Relaxed surfaces of SnMn2O6 (Pbcn)

Miller indices refer to the conventional cell with roughly a = 13.4 Å, b = 5.5 Å, c = 4.9 Å. A slab's termination, or an adsorbate's site, needn't be the most stable one. Unless it was free, the lattice is the bulk crystal's, which may come from another functional.

A (310) slab (24 Mn, 72 O and 12 Sn atoms), relaxed in r2SCAN:
108
Lattice="4.9199 0 0 0 21.0854 0 0 0 23.7113" pbc="T T F"
O 0.34 0.124 7.123
O 2.12 10.667 7.123
O 2.042 3.716 7.255
O 0.418 14.259 7.255
O 0.127 7.143 7.37
O 2.333 17.686 7.37
O 2.859 1.216 7.886
O 2.681 7.941 7.907
Sn 3.626 9.778 7.925
O 4.521 11.759 7.886
O 4.699 18.484 7.907
Sn 3.753 20.321 7.925
Mn 3.475 2.991 7.995
O 4.4 4.655 7.959
Mn 3.905 13.534 7.995
O 2.98 15.198 7.959
Mn 3.643 6.373 8.148
Mn 3.736 16.916 8.148
O 0.232 2.5 8.753
Mn 1.112 4.154 8.785
O 1.93 5.838 8.78
O 0.424 9.3 8.763
O 2.228 13.042 8.753
Mn 1.348 14.696 8.785
O 0.53 16.38 8.78
O 2.036 19.843 8.763
Sn 1.193 0.725 8.9
Mn 1.106 7.535 8.866
Sn 1.267 11.268 8.9
Mn 1.354 18.078 8.866
O 2.666 3.308 9.546
O 4.714 13.851 9.546
O 4.414 6.874 9.677
O 2.966 17.416 9.677
O 2.868 10.323 9.751
O 4.511 20.866 9.751
O 0.397 4.411 10.554
O 1.957 7.872 10.616
O 2.063 14.954 10.554
O 0.503 18.415 10.616
O 2.227 0.868 10.745
O 0.233 11.41 10.745
Sn 3.716 3.479 11.323
Sn 3.664 14.022 11.323
Mn 3.801 0.055 11.447
O 4.7 1.705 11.444
O 2.896 5.446 11.424
Mn 3.545 7.206 11.36
O 4.411 8.909 11.447
Mn 3.579 10.597 11.447
O 2.68 12.248 11.444
O 4.484 15.988 11.424
Mn 3.835 17.749 11.36
O 2.969 19.452 11.447
O 2.025 3.011 12.287
O 0.22 6.751 12.267
Mn 1.119 8.402 12.264
O 1.951 10.09 12.264
O 0.435 13.554 12.287
O 2.24 17.294 12.267
Mn 1.341 18.945 12.264
O 0.509 20.633 12.264
Mn 1.375 1.251 12.35
Sn 1.204 4.977 12.388
Mn 1.085 11.793 12.35
Sn 1.256 15.52 12.388
O 2.693 7.589 12.965
O 4.687 18.132 12.965
O 2.963 0.584 13.094
O 4.417 11.127 13.094
O 4.523 4.045 13.157
O 2.857 14.588 13.157
O 0.506 1.583 14.034
O 0.409 8.676 13.96
O 1.954 12.126 14.034
O 2.051 19.219 13.96
O 2.254 5.148 14.165
O 0.206 15.691 14.165
Mn 3.814 0.921 14.844
Sn 3.727 7.731 14.811
Mn 3.566 11.464 14.844
Sn 3.653 18.274 14.811
O 2.99 2.619 14.93
Mn 3.808 4.303 14.926
O 2.884 9.699 14.947
O 4.39 13.162 14.93
Mn 3.572 14.846 14.926
O 4.496 20.242 14.947
O 4.688 5.957 14.958
O 2.692 16.5 14.958
Mn 1.277 2.083 15.563
Mn 1.183 12.626 15.563
Mn 1.445 5.466 15.715
Mn 1.015 16.008 15.715
O 2.239 0.515 15.804
O 0.52 3.802 15.752
O 2.06 7.241 15.825
Sn 1.166 9.221 15.786
O 0.221 11.058 15.804
O 1.94 14.345 15.752
O 0.4 17.784 15.825
Sn 1.294 19.764 15.786
O 4.793 1.314 16.341
O 2.587 11.856 16.341
O 2.878 4.74 16.456
O 4.502 15.283 16.456
O 4.58 8.332 16.587
O 2.8 18.875 16.587

A (311) slab (32 Mn, 96 O and 16 Sn atoms), relaxed in r2SCAN:
144
Lattice="7.3433 0 0 2.5457 17.2393 0 0 0 25.3479" pbc="T T F"
O 6.82 0.222 7.25
O 6.134 11.885 7.162
O 0.704 2.54 7.441
O 2.663 5.885 7.496
O 7.401 5.418 7.74
O 3.677 8.254 7.744
O 3.086 10.862 7.65
O 7.002 14.247 7.65
O 6.657 16.803 7.798
O 4.388 13.94 8.047
Mn 0.943 0.901 8.101
O 5.131 2.215 8.09
Sn 6.595 3.678 8.237
Mn 2.352 9.351 8.237
Mn 5.806 15.354 8.182
O 4.108 16.321 8.236
O 4.775 4.791 8.264
Mn 4.074 6.64 8.328
O 8.346 7.899 8.33
O 8.003 10.262 8.408
Sn 7.662 12.306 8.361
Mn 5.599 0.335 8.549
Sn 4.607 11.923 8.471
Sn 3.457 3.344 8.713
Mn 1.369 6.061 8.743
Mn 2.912 14.919 8.658
Mn 6.833 8.849 8.881
O 2.546 1.576 8.995
O 2.001 13.198 8.975
O 5.788 7.31 9.13
O 5.396 10 9.192
O 8.688 15.868 9.23
O 1.778 4.32 9.397
O 7.13 1.081 9.469
O 3.027 6.62 9.772
O 6.325 12.511 9.816
O 2.708 9.404 9.99
O 6.069 15.252 9.958
O 4.775 0.316 10.328
O 6.716 3.633 10.284
O 3.783 11.864 10.365
O 7.737 6.013 10.476
O 4.095 3.111 10.644
O 7.175 8.693 10.622
O 3.425 14.524 10.616
Mn 7.711 15.8 10.844
Mn 2.401 13.018 10.896
Sn 3.178 1.324 11.046
Mn 6.256 7.004 10.961
Sn 4.491 9.994 11.005
O 8.455 11.596 10.968
Mn 0.946 4.308 11.09
O 4.365 17.051 11.095
O 5.07 5.581 11.198
O 8.109 13.982 11.251
O 1.459 2.505 11.387
O 4.702 7.984 11.44
Sn 7.459 1.005 11.489
Sn 8.769 9.672 11.538
Mn 6.907 12.544 11.548
Mn 4.865 15.263 11.451
Mn 3.461 6.562 11.584
Mn 5.494 3.797 11.694
O 6.067 10.878 11.936
O 9.118 16.467 11.87
O 2.439 5.011 11.971
O 2.05 7.711 12.045
O 5.413 13.525 12.085
O 5.844 2.026 12.211
O 6.458 15.929 12.261
O 3.164 10.183 12.54
O 7.106 4.324 12.603
O 2.784 12.915 12.745
O 6.725 7.056 12.808
O 3.432 1.31 13.087
O 4.045 15.214 13.137
O 4.476 3.715 13.263
O 7.84 9.528 13.303
O 3.822 6.362 13.412
O 7.45 12.228 13.378
O 0.771 0.773 13.478
Mn 4.396 13.442 13.654
Mn 2.983 4.695 13.8
Sn 1.121 7.567 13.81
Mn 6.428 10.677 13.764
Mn 5.024 1.977 13.897
O 5.188 9.255 13.908
Sn 2.431 16.235 13.859
O 8.43 14.734 13.961
O 1.78 3.258 14.097
O 4.819 11.658 14.15
O 5.525 0.188 14.253
Sn 5.398 7.245 14.343
Mn 8.943 12.931 14.258
Sn 6.711 15.915 14.302
O 1.434 5.643 14.38
Mn 3.633 10.235 14.387
Mn 2.178 1.44 14.504
Mn 7.488 4.221 14.452
O 6.464 2.715 14.732
O 2.714 8.547 14.726
O 5.794 14.128 14.704
O 2.153 11.226 14.872
O 6.106 5.375 14.984
O 5.115 16.923 15.02
O 3.173 13.606 15.064
O 3.82 1.987 15.39
O 7.181 7.835 15.358
O 3.565 4.728 15.532
O 6.862 10.62 15.576
O 2.76 16.159 15.879
O 8.112 12.919 15.952
O 1.202 1.371 16.119
O 4.493 7.239 16.156
O 4.102 9.929 16.218
O 7.888 4.041 16.373
O 7.343 15.663 16.353
Mn 3.056 8.39 16.467
Mn 8.521 11.178 16.605
Sn 6.432 13.896 16.635
Mn 6.978 2.321 16.69
Mn 4.29 16.905 16.799
Sn 5.283 5.316 16.877
O 1.886 6.977 16.94
Sn 2.227 4.934 16.987
O 1.543 9.34 17.018
Mn 5.815 10.6 17.02
O 5.781 0.919 17.112
Mn 7.537 7.888 17.111
O 5.114 12.449 17.084
Sn 3.294 13.561 17.111
Mn 4.084 1.886 17.166
Mn 8.946 16.338 17.247
O 5.502 3.3 17.301
O 4.758 15.024 17.258
O 3.232 0.437 17.55
O 6.212 8.985 17.604
O 2.488 11.822 17.609
O 2.887 2.992 17.698
O 6.804 6.377 17.698
O 7.226 11.355 17.852
O 9.185 14.699 17.907
O 3.069 17.018 18.098
O 3.756 5.354 18.186

A (210) slab (24 Mn, 72 O and 12 Sn atoms), relaxed in r2SCAN:
108
Lattice="4.9199 0 0 0 17.2048 0 0 0 27.8609" pbc="T T F"
O 0.6 7.379 7.194
O 4.794 4.796 7.335
Mn 4.14 6.438 7.758
O 2.423 10.685 8.017
O 3.131 8.116 8.092
O 2.416 5.859 8.344
O 0.369 14.161 8.492
Sn 1.32 4.219 8.567
Mn 3.825 9.757 8.614
O 4.779 11.342 8.701
O 2.775 2.915 8.78
Mn 1.509 7.488 8.778
O 0.63 9.098 9.124
Sn 3.781 13.12 9.076
O 1.967 0.36 9.331
O 4.895 6.426 9.371
O 2.865 15.049 9.436
Mn 1.426 10.747 9.556
O 2.076 12.486 9.83
Mn 3.44 16.769 9.901
O 0.126 3.809 10.121
O 4.353 1.199 10.172
O 3.034 9.922 10.207
Sn 1.212 14.385 10.365
Mn 3.451 2.851 10.477
O 2.124 7.321 10.595
O 0.188 16.129 10.589
O 2.578 4.502 10.816
Mn 1.064 0.535 10.917
O 4.533 13.27 10.979
Sn 3.703 6.228 11.111
O 1.88 2.206 11.267
O 0.553 10.697 11.338
O 2.632 16.765 11.488
O 4.53 8.143 11.62
Mn 1.043 3.828 11.795
Mn 3.876 9.879 11.908
O 0.436 5.593 12.024
O 2.247 14.139 12.187
O 4.336 3.062 12.28
O 3.004 11.532 12.372
Sn 1.265 7.488 12.546
O 0.384 0.455 12.703
O 2.28 9.257 12.731
Mn 3.821 13.201 12.681
O 2.885 6.403 13.039
O 4.716 14.813 13.035
Mn 1.372 10.884 13.058
Sn 3.711 16.575 13.249
O 0.534 12.532 13.385
O 1.919 3.816 13.452
O 4.73 9.914 13.546
O 2.891 1.277 13.739
Mn 1.367 14.191 13.87
Mn 3.552 3.014 13.99
O 2.028 15.928 14.121
O 0.189 7.291 14.314
O 3 13.389 14.408
O 4.385 4.673 14.475
Sn 1.208 0.63 14.612
O 0.203 2.392 14.825
Mn 3.547 6.321 14.802
O 2.035 10.802 14.821
O 2.639 7.948 15.129
Mn 1.098 4.005 15.179
O 4.535 16.751 15.157
Sn 3.654 9.717 15.314
O 1.915 5.673 15.488
O 0.584 14.144 15.58
O 2.672 3.067 15.673
O 4.483 11.612 15.837
Mn 1.044 7.327 15.952
Mn 3.876 13.377 16.065
O 0.389 9.062 16.24
O 2.287 0.44 16.373
O 4.366 6.508 16.522
O 3.039 14.999 16.594
Sn 1.216 10.977 16.749
O 0.386 3.936 16.881
Mn 3.856 16.67 16.943
O 2.342 12.704 17.044
O 4.731 1.076 17.271
O 2.795 9.885 17.265
Mn 1.468 14.354 17.383
Sn 3.707 2.82 17.495
O 1.885 7.283 17.654
O 4.793 13.396 17.739
O 0.566 16.007 17.688
Mn 1.479 0.436 17.959
O 2.843 4.719 18.03
Mn 3.494 6.458 18.305
O 2.054 2.156 18.424
O 0.025 10.779 18.489
O 2.952 16.845 18.529
O 4.289 8.107 18.736
Sn 1.138 4.085 18.784
Mn 3.411 9.717 19.082
O 2.144 14.29 19.08
O 0.14 5.863 19.159
Mn 1.094 7.448 19.246
Sn 3.6 12.986 19.293
O 4.55 3.044 19.368
O 2.503 11.346 19.516
O 2.496 6.52 19.844
O 1.788 9.089 19.768
Mn 0.779 10.767 20.102
O 0.125 12.409 20.525
O 4.32 9.826 20.666

A (110) slab (24 Mn, 72 O and 12 Sn atoms), relaxed in r2SCAN:
108
Lattice="4.9199 0 0 0 14.3823 0 0 0 29.0529" pbc="T T F"
O 4.794 6.521 7.097
O 2.586 13.713 7.097
O 1.791 1.784 7.727
O 0.669 8.975 7.727
O 2.73 4.318 7.948
O 4.65 11.509 7.948
Mn 3.215 0.78 7.992
Mn 4.165 7.971 7.992
Sn 1.29 5.634 8.155
Sn 1.17 12.825 8.155
O 0.006 0.033 8.439
O 2.454 7.224 8.439
O 4.214 2.275 8.785
O 3.166 9.466 8.785
Mn 0.914 1.47 9.289
Mn 1.546 8.662 9.289
O 2.459 0.279 9.531
O 0.068 4.78 9.499
O 0.001 7.47 9.531
O 2.392 11.971 9.499
Mn 3.388 3.76 9.55
Mn 3.992 10.952 9.55
O 1.801 2.912 10.112
O 0.659 10.104 10.112
O 2.521 5.239 10.368
O 4.859 12.43 10.368
O 0.345 0.804 10.99
O 2.114 7.996 10.99
Mn 0.994 4.307 11.102
Sn 3.688 6.799 11.128
Mn 1.466 11.498 11.102
Sn 3.692 13.99 11.128
O 4.287 3.424 11.329
O 3.093 10.616 11.329
O 0.403 5.918 11.845
O 2.057 13.109 11.845
O 2.857 1.279 12.172
O 4.523 8.47 12.172
O 1.878 3.79 12.674
O 0.582 10.981 12.674
Sn 1.217 0.382 12.903
Mn 3.519 2.861 12.926
Sn 1.243 7.574 12.903
Mn 3.861 10.052 12.926
O 2.867 6.387 13.026
O 4.513 13.578 13.026
O 0.166 2.013 13.575
O 2.294 9.204 13.575
O 4.357 4.294 13.908
O 3.023 11.485 13.908
Mn 1.071 3.461 14.382
Mn 1.389 10.652 14.382
O 2.633 2.398 14.529
O 0.173 6.859 14.524
O 4.747 9.59 14.529
O 2.287 14.05 14.524
Mn 3.531 5.797 14.67
Mn 3.849 12.988 14.67
O 1.897 4.964 15.144
O 0.563 12.155 15.144
O 4.754 0.053 15.477
O 2.626 7.244 15.477
O 0.407 2.87 16.026
O 2.053 10.062 16.026
Sn 3.703 1.684 16.149
Mn 1.059 6.397 16.126
Sn 3.677 8.875 16.149
Mn 1.401 13.588 16.126
O 4.338 5.468 16.378
O 3.041 12.659 16.378
O 2.063 0.787 16.88
O 0.397 7.979 16.88
O 2.863 3.34 17.207
O 4.517 10.531 17.207
O 1.827 5.833 17.723
O 0.633 13.024 17.723
Sn 1.228 2.459 17.924
Sn 1.232 9.65 17.924
Mn 3.454 4.95 17.95
Mn 3.926 12.142 17.95
O 4.575 1.262 18.063
O 2.805 8.453 18.063
O 0.061 4.019 18.685
O 2.399 11.21 18.685
O 4.261 6.345 18.94
O 3.119 13.536 18.94
O 2.461 1.787 19.521
Mn 0.928 5.497 19.502
O 4.919 8.978 19.521
Mn 1.532 12.688 19.502
O 2.528 4.477 19.553
O 4.852 11.668 19.553
Mn 4.006 0.596 19.763
Mn 3.374 7.787 19.763
O 1.754 6.983 20.267
O 0.706 14.174 20.267
O 4.914 2.033 20.614
O 2.466 9.224 20.614
Sn 3.75 3.624 20.897
Sn 3.63 10.815 20.897
Mn 1.705 1.287 21.06
O 0.27 4.939 21.104
Mn 0.755 8.478 21.06
O 2.19 12.131 21.104
O 3.129 0.282 21.325
O 4.251 7.473 21.325
O 2.334 2.736 21.955
O 0.126 9.927 21.955
